Relaxed point defects in Y3Ni4 (Cmcm)

Each is one defect in a periodic cell, named by the atoms that it adds and removes. Nearby atoms may have rearranged, and its site needn't be the most stable one. Unless it was free, the lattice is the bulk crystal's, which may come from another functional.

One interstitial H atom (HNi24Y18), relaxed in r2SCAN with the lattice free:
43
Lattice="6.0628 -4.9035 0 6.0628 4.9035 0 12.1256 0 12.8485" pbc="T T T"
Ni 10.107 0.76 1.015
Ni 2.017 0.689 1.076
Ni 6.071 0.689 1.076
Y 6.081 -2.102 1.307
Y 8.07 2.801 1.307
Y 10.107 -2.116 1.359
Ni 8.038 -2.984 3.202
H 10.107 -0.944 3.202
Y 4.044 -0.003 3.202
Y 8.147 0.02 3.202
Y 12.066 0.02 3.202
Ni 6.113 1.919 3.202
Ni 10.107 2.096 3.202
Y 10.107 -2.116 5.045
Y 14.133 -2.102 5.097
Y 12.144 2.802 5.097
Ni 6.071 0.689 5.328
Ni 14.143 0.689 5.328
Ni 10.107 0.76 5.389
Ni 8.085 -0.007 6.412
Ni 12.129 -0.007 6.412
Ni 16.17 0.027 6.422
Ni 10.107 -0.689 7.486
Ni 14.153 -0.689 7.504
Ni 18.186 -0.689 7.504
Y 12.117 -2.785 7.727
Y 10.107 2.118 7.728
Y 14.159 2.118 7.727
Ni 14.146 -2.008 9.627
Ni 18.193 -2.008 9.627
Y 12.133 -0.018 9.627
Y 16.17 -0.02 9.627
Y 20.206 -0.018 9.627
Ni 16.17 2.906 9.627
Y 16.17 -2.785 11.525
Y 14.159 2.118 11.526
Y 18.18 2.118 11.526
Ni 14.153 -0.689 11.749
Ni 18.186 -0.689 11.749
Ni 22.232 -0.689 11.767
Ni 12.129 -0.007 12.841
Ni 16.17 0.027 12.831
Ni 20.21 -0.007 12.841
